Relaxed surfaces of Fe2Ni (Pnma)

Miller indices refer to the conventional cell with roughly a = 5.1 Å, b = 3.6 Å, c = 7.6 Å. A slab's termination, or an adsorbate's site, needn't be the most stable one. Unless it was free, the lattice is the bulk crystal's, which may come from another functional.

A (012) slab (64 Fe and 32 Ni atoms, net moment 206.6 μB), relaxed in r2SCAN:
96
Lattice="5.1961 0 0 0 20.675 0 0 0 24.489" pbc="T T F"
Fe 4.575 19.434 7.271
Fe 2.062 19.674 7.332
Fe 3.224 17.438 7.629
Ni 0.709 7.211 7.733
Ni 0.668 17.525 7.692
Fe 3.349 7.338 7.753
Fe 1.911 5.174 8.109
Ni 4.528 5.167 8.079
Fe 1.864 15.427 8.053
Ni 4.516 15.443 8.052
Fe 3.26 3.042 8.3
Fe 3.24 13.345 8.331
Fe 0.635 3.054 8.389
Fe 0.605 13.341 8.429
Fe 4.527 0.917 8.731
Ni 1.95 1.012 8.716
Fe 4.512 11.235 8.816
Ni 1.937 11.328 8.889
Fe 0.664 9.189 9.17
Ni 3.225 9.245 9.215
Ni 3.237 19.554 9.309
Fe 0.664 19.604 9.361
Fe 4.577 7.065 9.739
Fe 4.545 17.445 9.719
Fe 1.984 7.187 9.799
Fe 1.952 17.499 9.788
Fe 3.256 5.01 10.142
Ni 0.647 15.392 10.135
Fe 3.262 15.356 10.105
Ni 0.651 5.026 10.162
Ni 4.553 2.928 10.432
Fe 1.943 2.972 10.49
Fe 1.929 13.322 10.529
Ni 4.554 13.269 10.475
Fe 3.224 0.819 10.851
Fe 3.237 11.167 10.94
Fe 0.634 0.932 10.955
Fe 0.625 11.206 10.977
Ni 1.95 9.135 11.395
Fe 4.513 9.075 11.352
Ni 1.966 19.456 11.447
Fe 4.541 19.44 11.451
Fe 0.665 7.03 11.894
Ni 3.234 7.017 11.867
Ni 3.236 17.347 11.878
Fe 0.663 17.389 11.912
Fe 4.549 4.883 12.214
Fe 4.554 15.234 12.19
Fe 1.956 4.969 12.299
Fe 1.951 15.32 12.275
Fe 3.261 2.814 12.577
Ni 0.638 2.856 12.611
Ni 0.636 13.186 12.622
Fe 3.263 13.173 12.595
Ni 4.564 0.747 13.042
Fe 1.943 0.763 13.038
Fe 1.915 11.128 13.137
Ni 4.548 11.068 13.094
Fe 0.639 9.035 13.549
Fe 3.223 8.997 13.512
Fe 3.232 19.271 13.534
Fe 0.626 19.384 13.638
Ni 1.956 6.934 14.014
Fe 4.527 6.881 13.96
Fe 4.541 17.231 13.999
Ni 1.955 17.275 14.057
Fe 0.658 15.193 14.348
Ni 3.249 15.177 14.327
Fe 0.664 4.847 14.384
Ni 3.245 4.811 14.354
Fe 4.55 2.704 14.701
Fe 4.582 13.016 14.69
Fe 1.979 13.138 14.75
Fe 1.947 2.758 14.77
Fe 3.262 0.599 15.128
Ni 0.639 0.649 15.18
Ni 0.627 10.958 15.274
Fe 3.262 11.013 15.319
Ni 4.535 8.875 15.6
Fe 1.914 8.968 15.673
Ni 4.548 19.19 15.773
Fe 1.929 19.286 15.758
Fe 3.203 6.862 16.06
Fe 3.233 17.149 16.1
Fe 0.642 6.858 16.158
Fe 0.662 17.161 16.189
Ni 1.918 4.76 16.437
Fe 4.462 4.776 16.436
Ni 1.93 15.036 16.41
Fe 4.509 15.029 16.38
Fe 0.751 12.865 16.736
Ni 3.266 2.678 16.797
Ni 3.307 12.992 16.756
Fe 0.626 2.765 16.86
Fe 4.66 0.529 17.157
Fe 1.977 0.769 17.218
